Relaxed structures: Cmce KO(110) on F-43m GaAs(110)

3 cells of KO(110) on 4 of GaAs(110), with [1-1-2] along [1-10]; the film is strained by +1.6% and −3.9% in the plane and +1.1% along its normal. The learned potential PET-MAD placed the film on the substrate, for up to three pairs of terminations. DFT then relaxed up to 6 Å on each side of the interface, with the rest of the substrate held and the rest of the film rigid, and the same atoms of each slab alone.

The interface (48 As, 48 Ga, 48 K and 48 O atoms), relaxed in r2SCAN+rVV10:
192
Lattice="7.9899 0 0 0 11.2994 0 0 0 56" pbc="T T F"
As 3.987 1.229 6.653
As 7.982 1.229 6.653
As 3.987 6.878 6.653
As 7.982 6.878 6.653
Ga 1.99 2.421 7.322
Ga 5.985 2.421 7.322
Ga 1.99 8.071 7.322
Ga 5.985 8.071 7.322
Ga 3.994 0.015 8.806
Ga 7.989 0.015 8.806
Ga 3.994 5.665 8.806
Ga 7.989 5.665 8.806
As 1.995 4.246 8.906
As 5.99 4.246 8.906
As 1.995 9.896 8.906
As 5.99 9.896 8.906
As 3.994 1.387 10.872
As 7.989 1.387 10.872
Ga 1.997 2.811 10.904
Ga 5.992 2.811 10.904
As 3.994 7.037 10.872
As 7.989 7.037 10.872
Ga 1.997 8.46 10.904
Ga 5.992 8.46 10.904
Ga 0 0 12.886
Ga 3.995 0 12.886
As 1.998 4.237 12.886
As 5.992 4.237 12.886
Ga 0 5.65 12.886
Ga 3.995 5.65 12.886
As 1.998 9.887 12.886
As 5.992 9.887 12.886
As 0 1.412 14.883
As 3.995 1.412 14.883
Ga 1.998 2.825 14.883
Ga 5.992 2.825 14.883
As 0 7.062 14.883
As 3.995 7.062 14.883
Ga 1.998 8.475 14.883
Ga 5.992 8.475 14.883
Ga 0 0 16.88
Ga 3.995 0 16.88
As 1.998 4.237 16.88
As 5.992 4.237 16.88
Ga 0 5.65 16.88
Ga 3.995 5.65 16.88
As 1.998 9.887 16.88
As 5.992 9.887 16.88
As 0 1.412 18.878
As 3.995 1.412 18.878
Ga 1.998 2.825 18.878
Ga 5.992 2.825 18.878
As 0 7.062 18.878
As 3.995 7.062 18.878
Ga 1.998 8.475 18.878
Ga 5.992 8.475 18.878
Ga 0 0 20.875
Ga 3.995 0 20.875
As 1.998 4.237 20.875
As 5.992 4.237 20.875
Ga 0 5.65 20.875
Ga 3.995 5.65 20.875
As 1.998 9.887 20.875
As 5.992 9.887 20.875
As 0 1.412 22.873
As 3.995 1.412 22.873
Ga 1.998 2.825 22.873
Ga 5.992 2.825 22.873
As 0 7.062 22.873
As 3.995 7.062 22.873
Ga 1.998 8.475 22.873
Ga 5.992 8.475 22.873
Ga 4.005 5.623 24.836
Ga 7.976 5.63 24.843
Ga 3.999 0.031 24.92
As 1.994 4.214 24.904
As 5.991 4.202 24.876
As 2.008 9.896 24.855
As 5.982 9.887 24.896
Ga 7.985 11.296 24.861
As 4.014 7.082 26.826
As 7.975 7.119 26.811
As 7.971 1.42 26.884
Ga 2.027 2.786 26.929
Ga 5.953 2.859 26.945
Ga 2.019 8.501 26.86
As 4.004 1.369 27
Ga 5.972 8.556 26.974
Ga 4.042 5.261 28.39
Ga 7.987 5.301 28.362
Ga 0.007 10.829 28.396
As 1.987 4.121 29.037
As 2.003 9.61 28.999
Ga 3.919 11.18 29.017
As 6.044 4.097 29.11
As 5.958 9.767 29.132
O 3.761 0.914 30.64
K 6.831 7.47 31.346
K 4.011 3.478 31.563
K 1.313 11.167 31.591
O 6.124 4.993 31.757
O 3.84 0.134 31.924
K 6.238 1.111 31.988
K 3.443 8.36 32.018
O 0.975 8.806 32.02
K 0.697 4.844 32.278
O 6.333 3.751 32.537
O 1.054 7.414 32.516
O 0.136 0.63 33.864
O 2.809 4.278 33.869
O 5.429 8.181 33.865
K 2.438 1.765 33.957
K 5.103 5.597 33.982
K 7.718 9.295 34.07
O 6.84 0.418 34.608
K 4.494 10.536 34.556
O 1.591 4.078 34.726
O 4.188 7.97 34.681
K 7.203 2.982 34.791
K 1.926 6.716 34.805
O 3.354 1.016 36.3
K 3.707 3.637 36.308
K 6.34 7.42 36.291
K 1.001 11.17 36.308
O 6.035 4.829 36.373
O 0.707 8.595 36.381
K 5.902 0.965 37.177
O 6.202 3.584 37.187
K 0.575 4.732 37.177
O 0.876 7.35 37.187
K 3.239 8.498 37.177
O 3.539 11.117 37.187
O 0.031 0.482 38.741
K 2.371 1.64 38.72
O 2.695 4.249 38.741
K 5.034 5.407 38.72
O 5.358 8.015 38.741
K 7.697 9.173 38.72
O 6.799 0.215 39.587
K 7.117 2.825 39.605
O 1.472 3.981 39.587
K 1.79 6.592 39.605
O 4.135 7.748 39.587
K 4.453 10.358 39.605
O 3.293 0.877 41.143
K 3.596 3.489 41.149
O 5.957 4.643 41.143
K 6.259 7.256 41.149
O 0.63 8.41 41.143
K 0.933 11.022 41.149
K 5.805 0.828 42.029
O 6.105 3.446 42.038
K 0.478 4.594 42.029
O 0.778 7.213 42.038
K 3.142 8.361 42.029
O 3.442 10.979 42.038
O 7.924 0.345 43.593
K 2.274 1.503 43.572
O 2.598 4.111 43.593
K 4.937 5.27 43.572
O 5.261 7.878 43.593
K 7.6 9.036 43.572
O 6.702 0.077 44.438
O 1.375 3.844 44.438
O 4.038 7.611 44.438
K 7.019 2.688 44.456
K 1.693 6.454 44.456
K 4.356 10.221 44.456
K 3.531 3.37 45.993
K 6.194 7.136 45.993
K 0.868 10.903 45.993
O 3.196 0.776 46.067
O 5.859 4.542 46.067
O 0.533 8.309 46.067
K 5.735 0.711 46.812
K 0.409 4.477 46.812
K 3.072 8.244 46.812
O 6.048 3.317 46.927
O 0.722 7.083 46.927
O 3.385 10.849 46.927
O 7.865 0.225 48.347
O 2.538 3.991 48.347
O 5.201 7.758 48.347
K 2.243 1.436 48.473
K 4.906 5.202 48.473
K 7.57 8.969 48.473
O 1.279 3.744 49.13
O 3.943 7.51 49.13
O 6.606 11.277 49.13
K 7.132 2.45 49.325
K 1.806 6.217 49.325
K 4.469 9.983 49.325

The strained slab of Cmce KO(110) alone (48 K and 48 O atoms), relaxed in r2SCAN+rVV10:
96
Lattice="7.9899 0 0 0 11.2994 0 0 0 32" pbc="T T F"
K 3.954 3.656 7.049
K 6.619 7.422 7.047
K 1.291 11.19 7.05
O 3.446 1.213 7.269
O 6.109 4.979 7.267
O 0.782 8.746 7.267
K 5.94 1.065 7.934
K 0.612 4.833 7.936
K 3.276 8.599 7.934
O 6.28 3.693 8.026
O 0.954 7.46 8.025
O 3.617 11.226 8.027
O 0.104 0.603 9.46
O 2.767 4.37 9.461
O 5.43 8.136 9.46
K 2.452 1.772 9.573
K 5.115 5.538 9.572
K 7.779 9.305 9.572
O 6.882 0.381 10.323
O 1.555 4.147 10.324
O 4.218 7.913 10.323
K 7.207 2.97 10.395
K 1.881 6.737 10.396
K 4.545 10.502 10.396
K 3.698 3.658 11.91
K 6.361 7.424 11.909
K 1.034 11.191 11.91
O 3.383 1.065 11.969
O 6.047 4.831 11.969
O 0.72 8.598 11.969
K 5.919 0.986 12.803
O 6.22 3.605 12.813
K 0.593 4.753 12.803
O 0.893 7.371 12.813
K 3.256 8.519 12.803
O 3.556 11.138 12.813
K 2.388 1.662 14.346
K 5.052 5.428 14.346
K 7.715 9.194 14.346
O 0.049 0.503 14.367
O 2.712 4.27 14.367
O 5.375 8.036 14.367
O 6.816 0.236 15.213
K 7.134 2.846 15.231
O 1.49 4.002 15.213
K 1.807 6.613 15.231
O 4.153 7.769 15.213
K 4.471 10.379 15.231
O 3.311 0.898 16.769
K 3.613 3.51 16.775
O 5.974 4.664 16.769
K 6.277 7.277 16.775
O 0.648 8.431 16.769
K 0.95 11.043 16.775
K 5.822 0.849 17.655
O 6.122 3.467 17.664
K 0.496 4.615 17.655
O 0.796 7.234 17.664
K 3.159 8.382 17.655
O 3.459 11 17.664
O 7.942 0.366 19.219
K 2.291 1.524 19.198
O 2.615 4.132 19.219
K 4.955 5.291 19.198
O 5.278 7.899 19.219
K 7.618 9.057 19.198
O 6.719 0.099 20.064
K 7.037 2.709 20.082
O 1.392 3.865 20.064
K 1.71 6.475 20.082
O 4.056 7.632 20.064
K 4.374 10.242 20.082
K 3.549 3.391 21.619
K 6.212 7.157 21.619
K 0.885 10.924 21.619
O 3.213 0.797 21.693
O 5.877 4.563 21.693
O 0.55 8.33 21.693
K 5.753 0.732 22.438
K 0.426 4.498 22.438
K 3.089 8.265 22.438
O 6.066 3.338 22.553
O 0.739 7.104 22.553
O 3.403 10.87 22.553
O 7.882 0.246 23.973
O 2.555 4.012 23.973
O 5.219 7.779 23.973
K 2.26 1.457 24.099
K 4.924 5.223 24.099
K 7.587 8.99 24.099
O 1.297 3.765 24.756
O 3.96 7.532 24.756
O 6.623 11.298 24.756
K 7.15 2.471 24.951
K 1.823 6.238 24.951
K 4.486 10.004 24.951
